Relaxed crystal structures

HfFe4Sb (F-43m), relaxed in r2SCAN:
{"group": "F-43m", "cell": {"a": 7.039}, "sites": [["Hf", "4a", 0, 0, 0], ["Sb", "4c", 0.25, 0.25, 0.25], ["Fe", "16e", 0.6257, 0.6257, 0.6257]]}

Mn4Ni3Sb4 (P-43m), relaxed in r2SCAN:
{"group": "P-43m", "cell": {"a": 5.854}, "sites": [["Mn", "4e", 0.2418, 0.2418, 0.2418], ["Sb", "4e", 0.7504, 0.7504, 0.7504], ["Ni", "3c", 0, 0.5, 0.5]]}
